Relaxed structures from a DFT study of the N vacancy at the threading screw (c-type) dislocation in AlN (P63mc)

They can include metastable forms and reference structures, such as a clean host or a free molecule. Learned potentials proposed many of the starting structures, and made any amorphous part.

The defect in the dipole's cell (Al336N335, charge -2, net moment 1 μB), relaxed in r2SCAN:
671
Lattice="17.0646 -18.8737 2.4891 20.2065 18.8737 -2.4891 0 0 9.9566" pbc="T T T"
N 26.653 11.681 -1.414
N 17.385 11.677 -1.325
N 15.835 14.361 -1.334
N 20.469 11.695 -1.201
N 23.563 11.697 -1.232
N 18.918 14.406 -1.102
Al 14.234 9.9 -1.009
N 22.019 14.404 -1.05
Al 26.678 9.874 -0.871
Al 15.797 7.226 -0.811
Al 17.354 9.889 -0.757
Al 15.799 12.568 -0.826
N 20.448 17.109 -0.809
Al 25.115 7.19 -0.74
Al 23.566 9.89 -0.685
Al 25.128 12.578 -0.672
Al 18.896 7.193 -0.637
Al 22.002 7.199 -0.612
Al 20.456 9.892 -0.647
Al 18.905 12.59 -0.621
Al 22.016 12.587 -0.571
Al 17.337 4.506 -0.544
Al 20.44 4.501 -0.454
Al 23.548 4.512 -0.506
Al 17.331 15.286 -0.524
Al 20.456 15.281 -0.396
Al 18.885 1.81 -0.22
Al 21.986 1.808 -0.212
N 31.23 1.883 -0.144
N 4.915 4.516 -0.107
Al 23.499 -0.881 0.131
Al 1.799 0.887 0.078
Al 4.898 0.888 0.088
Al 35.949 0.879 0.106
N 7.977 4.627 0.103
Al 14.111 -0.925 0.209
Al 26.495 -0.856 0.223
Al 32.741 0.916 0.175
N 9.33 2.086 0.182
N 32.815 4.511 0.157
Al 7.939 0.932 0.255
Al 29.522 -1.085 0.4
N 9.596 7.221 0.416
Al 15.769 -3.585 0.501
Al 25.099 -3.554 0.549
Al 6.452 3.604 0.483
N 11.072 -4.508 0.605
N 11.152 4.513 0.599
N 11.159 9.907 0.566
N 29.759 -4.496 0.711
Al 11.055 1.505 0.684
N 29.666 4.492 0.65
Al 12.669 -3.535 0.83
Al 31.286 3.5 0.822
Al 7.978 6.364 0.817
N 12.705 7.209 0.775
Al 26.63 -6.29 0.928
Al 9.443 3.783 0.891
N 28.182 7.199 0.877
N 14.267 9.888 0.892
Al 28.128 -3.593 1.042
N 12.861 1.967 1.049
N 26.638 9.882 1.029
N 7.988 -4.487 1.059
N 31.247 -1.825 1.106
N 26.568 4.547 1.134
N 14.27 4.556 1.11
N 15.813 7.205 1.089
N 17.374 9.88 1.14
N 15.852 12.553 1.069
Al 11.136 -6.295 1.18
N 9.572 -1.736 1.225
Al 11.114 6.316 1.18
N 25.065 7.214 1.156
N 23.543 9.906 1.215
N 25.104 12.599 1.23
Al 9.576 -9.005 1.316
Al 29.742 -6.275 1.289
N 4.913 -4.474 1.348
Al 29.773 6.261 1.257
N 18.895 7.179 1.263
N 21.977 7.202 1.289
Al 12.675 9.008 1.333
N 20.453 9.897 1.254
N 18.928 12.599 1.279
N 22.013 12.604 1.328
N 17.33 4.473 1.355
N 20.418 4.48 1.446
N 23.492 4.523 1.393
N 17.409 15.306 1.372
Al 9.573 -3.619 1.513
N 6.437 -1.773 1.53
N 27.897 1.883 1.465
Al 28.226 8.976 1.466
Al 14.25 11.681 1.486
N 20.482 15.304 1.502
Al 8.025 -6.305 1.553
Al 31.288 -3.599 1.599
N 34.364 -1.746 1.597
N 15.751 1.748 1.592
N 24.904 1.877 1.57
Al 12.694 3.687 1.571
Al 28.14 3.687 1.638
Al 14.231 6.348 1.588
Al 26.644 6.328 1.646
Al 15.793 9.003 1.633
N 3.356 -1.767 1.665
N 18.849 1.77 1.681
N 21.925 1.782 1.688
Al 25.105 8.995 1.725
Al 26.662 11.651 1.669
Al 15.856 14.329 1.741
Al 17.33 6.296 1.825
Al 18.902 8.982 1.809
Al 22.002 8.998 1.843
Al 17.37 11.666 1.753
Al 23.565 11.688 1.847
Al 6.478 -3.609 1.918
Al 15.761 3.607 1.927
Al 20.439 6.295 1.923
Al 23.537 6.32 1.873
Al 20.461 11.687 1.876
N 17.286 -0.932 2.001
N 20.394 -0.925 1.992
N 23.468 -0.92 2.031
N 26.375 -0.738 1.998
N 1.799 0.927 1.978
N 4.903 0.934 1.993
N 35.942 0.93 2.001
Al 25.061 3.666 1.977
Al 18.92 14.38 1.976
Al 22.02 14.38 2.028
Al 3.365 -3.598 2.075
N 14.084 -0.977 2.129
Al 28.978 0.497 2.102
N 7.944 0.945 2.119
N 32.727 0.986 2.1
Al 18.87 3.601 2.087
Al 21.976 3.608 2.099
Al 7.888 -0.883 2.228
Al 32.717 -0.906 2.213
Al 10.677 -0.717 2.21
Al 14.123 0.947 2.2
N 18.867 -14.373 2.322
N 18.869 -3.615 2.269
N 21.99 -3.613 2.289
Al 4.895 -0.908 2.334
Al 35.93 -0.909 2.349
Al 17.299 0.908 2.348
Al 26.361 0.998 2.263
Al 20.465 17.072 2.267
N 15.74 -14.378 2.397
N 20.434 -6.294 2.449
N 15.751 -3.622 2.397
Al 1.793 -0.907 2.366
Al 20.402 0.909 2.38
Al 23.474 0.921 2.367
N 10.967 1.002 2.445
N 6.471 3.627 2.389
N 17.313 -11.69 2.505
N 20.427 -11.672 2.485
N 18.875 -8.989 2.522
N 17.319 -6.303 2.496
N 25.137 -3.579 2.455
N 23.526 -11.629 2.614
N 15.765 -9.007 2.628
N 21.987 -8.964 2.563
N 23.561 -6.279 2.556
N 14.195 -11.683 2.673
N 14.21 -6.344 2.693
N 12.64 -3.684 2.736
Al 15.735 -1.772 2.737
Al 18.858 -1.784 2.675
Al 21.961 -1.78 2.693
Al 3.348 1.785 2.668
Al 34.362 1.762 2.738
N 9.547 3.703 2.75
N 31.252 3.662 2.724
N 8.024 6.336 2.717
Al 20.418 -15.29 2.849
N 25.112 -8.962 2.755
N 26.689 -6.257 2.828
Al 25.105 -1.718 2.789
Al 6.431 1.791 2.776
Al 17.307 -15.298 2.855
N 12.642 -8.998 2.879
Al 20.439 -4.474 2.923
Al 14.187 -15.309 2.991
Al 18.873 -12.596 3.026
N 11.07 -11.684 2.977
Al 17.33 -4.483 2.974
Al 23.569 -4.448 3.013
N 28.334 -3.545 2.958
Al 4.903 4.492 2.967
Al 15.765 -12.607 3.115
Al 21.972 -12.575 3.082
Al 17.333 -9.904 3.14
Al 20.433 -9.879 3.111
Al 18.888 -7.184 3.076
Al 21.993 -7.158 3.11
N 11.09 -6.306 3.081
Al 9.486 1.858 3.05
N 11.154 6.285 3.081
Al 23.526 -9.846 3.234
N 9.538 -8.99 3.214
Al 15.793 -7.213 3.194
N 29.809 -6.295 3.194
Al 14.245 -4.545 3.181
Al 31.275 1.874 3.199
Al 7.972 4.533 3.234
Al 32.855 4.492 3.206
N 29.735 6.309 3.158
N 12.711 8.976 3.235
Al 14.227 -9.906 3.315
Al 25.104 -7.147 3.297
Al 26.7 -4.411 3.321
Al 12.727 -1.962 3.326
Al 12.66 -12.607 3.35
N 9.433 -3.723 3.384
N 28.195 8.991 3.367
N 14.289 11.659 3.386
Al 26.638 -9.856 3.492
Al 12.682 -7.214 3.476
N 7.966 -6.329 3.454
N 31.459 -3.64 3.497
Al 28.978 -1.79 3.544
N 12.661 3.525 3.468
N 28.078 3.776 3.497
N 14.245 6.273 3.484
N 26.6 6.347 3.549
Al 9.564 7.208 3.486
N 15.817 8.969 3.532
Al 11.122 -9.912 3.613
Al 28.205 -7.16 3.612
N 25.083 9.005 3.625
Al 11.129 9.904 3.644
N 17.403 11.651 3.649
N 26.645 11.672 3.57
N 15.911 14.316 3.628
Al 11.106 -4.521 3.669
N 29.551 1.212 3.663
Al 11.069 4.506 3.697
Al 29.758 4.514 3.732
N 17.346 6.266 3.724
N 18.918 8.966 3.708
N 22.002 8.99 3.744
N 23.561 11.703 3.748
Al 9.573 -7.217 3.838
Al 29.827 -4.513 3.801
N 6.442 -3.573 3.828
N 10.969 -1.368 3.808
N 15.776 3.562 3.818
N 20.443 6.274 3.823
N 23.527 6.296 3.776
N 20.477 11.687 3.777
N 25.062 3.608 3.89
Al 12.661 7.199 3.865
Al 28.221 7.194 3.949
N 18.949 14.387 3.876
N 22.031 14.404 3.929
N 3.359 -3.569 3.974
N 18.875 3.573 3.985
N 21.971 3.579 4
Al 14.235 9.88 3.976
N 7.914 -0.865 4.075
N 32.923 -0.833 4.127
N 14.112 0.865 4.115
N 26.505 0.882 4.128
Al 26.669 9.874 4.112
Al 7.977 -4.596 4.175
Al 9.293 -2.056 4.209
N 4.894 -0.873 4.234
N 36.001 -0.871 4.243
N 17.295 0.875 4.241
Al 27.939 2.029 4.177
Al 14.191 4.49 4.164
Al 15.776 7.189 4.168
Al 25.091 7.223 4.245
Al 17.354 9.867 4.221
Al 15.828 12.535 4.15
N 20.491 17.105 4.169
N 1.816 -0.875 4.264
N 20.408 0.88 4.279
N 23.497 0.888 4.272
Al 12.444 1.766 4.272
Al 26.611 4.598 4.268
Al 18.887 7.183 4.341
Al 20.453 9.887 4.333
Al 23.557 9.9 4.296
Al 25.128 12.583 4.307
Al 4.913 -4.502 4.427
Al 31.395 -1.88 4.386
Al 17.308 4.493 4.432
Al 21.991 7.199 4.37
Al 18.916 12.576 4.359
Al 22.018 12.588 4.409
Al 20.428 4.497 4.524
Al 23.532 4.512 4.473
Al 17.378 15.263 4.456
N 15.8 -1.827 4.632
N 18.886 -1.813 4.574
N 22.002 -1.81 4.592
N 3.389 1.814 4.568
Al 15.698 1.803 4.612
N 34.473 1.835 4.627
Al 20.474 15.278 4.583
N 20.427 -15.258 4.75
Al 3.357 -1.804 4.75
Al 6.44 -1.806 4.666
N 25.18 -1.799 4.707
Al 34.424 -1.798 4.66
N 6.523 1.814 4.678
Al 25.056 1.821 4.726
N 17.31 -15.261 4.755
N 20.448 -4.495 4.824
Al 18.853 1.806 4.752
Al 21.966 1.811 4.774
N 14.182 -15.257 4.887
N 18.879 -12.576 4.926
N 17.334 -4.51 4.873
N 23.583 -4.485 4.917
N 9.702 1.863 4.908
N 4.941 4.505 4.87
N 15.76 -12.579 5.015
N 21.989 -12.562 4.984
N 17.332 -9.898 5.04
N 20.442 -9.877 5.013
N 18.89 -7.193 4.977
N 22.007 -7.175 5.011
N 31.548 2.063 5.017
N 23.551 -9.861 5.134
N 15.792 -7.233 5.093
N 14.27 -4.619 5.077
Al 17.345 -0.884 5.073
Al 20.445 -0.884 5.068
Al 23.575 -0.879 5.09
Al 1.824 0.888 5.055
Al 4.938 0.885 5.077
Al 35.999 0.888 5.075
N 8.057 4.522 5.125
N 32.897 4.597 5.104
Al 17.297 -17.095 5.159
N 12.644 -12.557 5.243
N 14.211 -9.888 5.215
N 25.127 -7.18 5.196
N 26.723 -4.49 5.204
N 12.913 -2.079 5.16
Al 14.304 -0.928 5.236
Al 26.773 -0.901 5.244
Al 8.132 0.927 5.184
Al 32.95 0.929 5.204
Al 18.895 -3.579 5.347
Al 18.865 -14.396 5.398
N 26.671 -9.877 5.391
N 12.654 -7.211 5.378
Al 22.007 -3.572 5.365
N 28.48 -1.773 5.396
N 9.609 7.202 5.384
Al 15.752 -14.407 5.473
N 11.095 -9.891 5.513
N 28.246 -7.192 5.513
Al 20.443 -6.271 5.527
Al 15.796 -3.6 5.462
Al 25.131 -3.561 5.531
Al 29.876 1.35 5.513
Al 6.477 3.586 5.478
N 11.159 9.885 5.542
Al 17.326 -11.704 5.582
Al 20.425 -11.683 5.562
Al 18.885 -8.986 5.598
Al 21.983 -8.963 5.642
Al 17.344 -6.291 5.57
Al 23.553 -6.258 5.633
N 11.094 -4.508 5.569
N 11.174 4.507 5.591
N 29.737 4.515 5.621
Al 14.222 -11.697 5.747
Al 23.514 -11.656 5.699
Al 15.794 -9.014 5.707
N 9.544 -7.203 5.738
N 29.872 -4.53 5.688
Al 11.186 -1.502 5.661
Al 25.089 -8.963 5.829
Al 14.272 -6.356 5.785
Al 9.577 3.535 5.812
Al 8.017 6.304 5.787
N 12.703 7.194 5.761
Al 26.657 -6.264 5.893
Al 12.803 -3.778 5.865
Al 28.256 -3.591 5.945
Al 31.42 3.704 5.856
N 28.19 7.205 5.851
N 14.266 9.876 5.873
Al 12.68 -9.007 5.957
N 9.38 -1.963 6.022
N 28.08 1.912 6.012
N 14.259 4.486 6.047
N 26.65 9.901 6.012
N 15.865 12.518 6.045
Al 11.123 -11.693 6.061
Al 11.135 -6.31 6.146
N 7.976 -4.552 6.079
N 15.807 7.184 6.063
N 25.082 7.21 6.145
N 17.378 9.863 6.119
N 12.673 1.737 6.213
N 26.619 4.539 6.167
Al 11.111 6.293 6.17
Al 29.779 6.275 6.239
N 18.901 7.173 6.241
N 20.46 9.891 6.233
N 23.55 9.907 6.196
N 25.115 12.61 6.207
Al 9.579 -9.002 6.292
Al 29.765 -6.295 6.293
N 4.916 -4.468 6.327
N 31.524 -1.901 6.268
N 17.335 4.475 6.335
N 21.991 7.19 6.269
Al 12.675 8.995 6.314
N 18.932 12.589 6.259
N 22.019 12.605 6.308
N 20.435 4.474 6.425
N 23.53 4.485 6.372
Al 28.233 8.984 6.445
N 17.401 15.284 6.357
Al 9.551 -3.683 6.542
N 15.805 1.776 6.516
Al 12.673 3.621 6.501
Al 14.226 6.303 6.543
Al 14.243 11.677 6.458
N 20.484 15.302 6.482
Al 8.02 -6.344 6.557
Al 31.395 -3.704 6.606
N 34.488 -1.783 6.559
N 6.488 -1.743 6.563
N 25.105 1.769 6.616
Al 28.207 3.608 6.584
Al 26.666 6.326 6.647
Al 15.79 8.989 6.607
Al 26.685 11.682 6.647
N 3.382 -1.763 6.652
N 18.881 1.772 6.653
N 21.984 1.774 6.673
Al 25.116 9 6.707
Al 17.375 11.649 6.734
Al 15.861 14.278 6.736
Al 29.982 -1.037 6.788
Al 17.333 6.295 6.803
Al 23.555 6.299 6.85
Al 18.907 8.976 6.788
Al 22.01 8.992 6.821
Al 23.575 11.692 6.825
Al 6.485 -3.603 6.898
Al 15.77 3.611 6.905
Al 20.447 6.29 6.902
Al 20.468 11.683 6.855
N 17.336 -0.931 6.978
N 20.433 -0.923 6.967
N 23.539 -0.929 6.982
N 1.837 0.929 6.957
N 4.953 0.936 6.973
N 36.017 0.932 6.979
Al 25.11 3.613 6.959
Al 18.921 14.374 6.954
Al 22.027 14.382 7.006
N 17.345 -17.056 7.056
Al 3.375 -3.595 7.058
N 14.296 -0.941 7.101
N 30.137 0.688 7.122
N 32.993 0.928 7.064
N 8.157 0.981 7.104
Al 18.883 3.602 7.061
Al 21.996 3.601 7.083
N 18.884 -3.613 7.248
Al 8.117 -0.943 7.173
N 26.685 -0.947 7.173
Al 32.937 -0.909 7.208
Al 11.57 0.714 7.195
Al 14.356 0.885 7.213
Al 26.766 0.965 7.234
Al 20.466 17.071 7.247
N 18.885 -14.372 7.299
N 21.998 -3.613 7.266
Al 1.823 -0.905 7.348
Al 4.938 -0.905 7.319
Al 35.991 -0.908 7.33
Al 17.345 0.911 7.321
Al 23.559 0.908 7.343
N 15.769 -14.365 7.374
N 20.438 -6.297 7.427
N 15.775 -3.623 7.368
N 25.118 -3.628 7.423
N 11.271 -1.005 7.427
Al 20.44 0.911 7.356
N 6.495 3.624 7.374
N 17.324 -11.685 7.483
N 20.438 -11.679 7.464
N 18.881 -8.991 7.5
N 21.991 -8.98 7.542
N 17.328 -6.305 7.472
N 23.553 -6.296 7.534
N 14.216 -11.655 7.648
N 23.547 -11.668 7.596
N 15.774 -8.997 7.608
Al 3.381 1.787 7.644
N 25.105 -8.994 7.727
N 14.226 -6.33 7.686
N 12.699 -3.701 7.723
Al 18.89 -1.782 7.656
Al 21.993 -1.777 7.665
Al 25.088 -1.763 7.748
Al 6.507 1.774 7.712
N 31.307 3.629 7.707
N 9.606 3.686 7.718
N 8.036 6.345 7.679
Al 17.327 -15.295 7.834
Al 20.435 -15.292 7.827
N 26.655 -6.341 7.787
N 28.205 -3.763 7.803
Al 15.81 -1.788 7.758
Al 34.456 1.774 7.751
N 12.648 -8.986 7.858
Al 17.344 -4.487 7.949
Al 20.444 -4.476 7.902
Al 4.917 4.486 7.949
Al 14.223 -15.291 7.962
Al 18.881 -12.597 8.005
N 11.086 -11.666 7.964
N 11.094 -6.281 8.047
Al 23.55 -4.468 8.001
Al 12.758 -1.857 8.029
Al 31.337 1.722 7.957
Al 15.777 -12.597 8.091
Al 21.981 -12.589 8.064
Al 17.338 -9.901 8.12
Al 20.435 -9.886 8.09
Al 18.891 -7.186 8.055
Al 21.989 -7.172 8.089
N 29.729 6.246 8.14
N 11.158 6.308 8.072
Al 23.529 -9.877 8.211
N 9.543 -8.972 8.194
Al 15.802 -7.208 8.182
N 29.79 -6.312 8.188
Al 14.274 -4.529 8.209
Al 8.002 4.547 8.163
Al 32.87 4.465 8.22
N 12.712 8.991 8.213
Al 12.695 -12.559 8.339
Al 14.236 -9.888 8.296
Al 25.08 -7.193 8.276
Al 26.618 -4.54 8.288
Al 28.075 -1.993 8.285
Al 9.518 1.965 8.305
N 28.199 8.972 8.345
N 9.586 -3.523 8.439
N 12.813 3.726 8.371
N 14.284 6.331 8.444
N 14.273 11.681 8.357
Al 26.636 -9.878 8.468
Al 12.686 -7.202 8.45
N 8.006 -6.27 8.452
N 31.454 -3.785 8.474
N 28.175 3.449 8.51
N 26.641 6.276 8.539
Al 9.565 7.212 8.469
N 15.822 8.996 8.507
Al 11.126 -9.897 8.596
Al 28.191 -7.186 8.594
N 29.837 -1.515 8.552
N 25.098 8.987 8.603
Al 11.125 9.903 8.622
Al 11.178 -4.503 8.668
Al 29.785 4.419 8.71
Al 11.141 4.523 8.657
N 17.356 6.279 8.705
N 23.537 6.288 8.746
N 18.918 8.977 8.688
N 22.006 8.99 8.72
Al 9.59 -7.197 8.829
Al 29.746 -4.494 8.769
N 6.471 -3.559 8.789
N 11.275 1.368 8.79
N 15.806 3.577 8.814
N 25.066 3.591 8.847
N 20.449 6.277 8.801
Al 12.678 7.217 8.831
Al 28.234 7.168 8.937
N 3.373 -3.569 8.956
N 18.893 3.575 8.961
N 21.983 3.58 8.981
Al 8.057 -4.488 9.133
N 8.131 -0.862 9.087
N 32.916 -0.902 9.082
N 14.33 0.867 9.059
N 26.641 0.894 9.141
Al 31.467 -2.042 9.191
Al 9.804 -1.76 9.238
N 1.825 -0.877 9.247
N 4.946 -0.872 9.212
N 35.992 -0.88 9.232
N 17.348 0.876 9.22
N 23.519 0.873 9.232
Al 12.95 2.058 9.194
Al 26.679 4.474 9.204
Al 14.271 4.598 9.162
N 20.426 0.88 9.252
Al 4.941 -4.49 9.403
N 3.357 1.815 9.543
Al 6.545 -1.799 9.583
N 18.849 -1.812 9.555
N 21.95 -1.812 9.562
N 25.002 -1.836 9.618
Al 28.248 1.716 9.579
N 6.443 1.831 9.607
Al 25.09 1.833 9.64
N 17.329 -15.256 9.736
N 20.443 -15.256 9.727
Al 3.385 -1.802 9.72
N 15.719 -1.812 9.659
Al 34.414 -1.807 9.652
Al 15.803 1.81 9.652
N 34.382 1.801 9.655
N 20.429 -4.497 9.803
N 14.213 -15.255 9.867
N 18.882 -12.572 9.905
N 17.306 -4.502 9.852
N 23.553 -4.498 9.902
N 12.543 -1.862 9.886
N 15.765 -12.571 9.992
N 21.993 -12.568 9.965
N 17.325 -9.888 10.02
N 20.438 -9.878 9.992
N 18.878 -7.19 9.956
N 21.995 -7.18 9.99
Al 20.411 -0.883 10.048
Al 17.338 -17.09 10.141
N 23.545 -9.868 10.11
N 15.766 -7.204 10.079
N 14.189 -4.522 10.1
N 27.89 -2.015 10.112
Al 17.302 -0.882 10.063
N 12.652 -12.574 10.237
N 14.206 -9.886 10.196
N 25.105 -7.205 10.177
N 26.647 -4.564 10.193
N 12.638 -7.206 10.349
Al 18.876 -3.578 10.325
Al 21.987 -3.571 10.345
Al 18.878 -14.392 10.377
N 26.666 -9.879 10.37
Al 15.767 -14.397 10.451
Al 20.428 -11.683 10.541
N 11.089 -9.904 10.494
N 28.225 -7.202 10.495
Al 20.434 -6.271 10.505
Al 17.326 -11.696 10.561
Al 18.881 -8.983 10.578
Al 21.98 -8.965 10.619
Al 17.331 -6.283 10.553
Al 23.542 -6.264 10.612
Al 14.224 -11.698 10.732
Al 23.52 -11.659 10.67
Al 15.782 -8.998 10.687
N 9.547 -7.2 10.725
Al 25.081 -8.973 10.81
Al 14.229 -6.305 10.758
Al 12.673 -9.004 10.935
Al 11.115 -11.717 11.036
N 17.309 -17.064 12.043
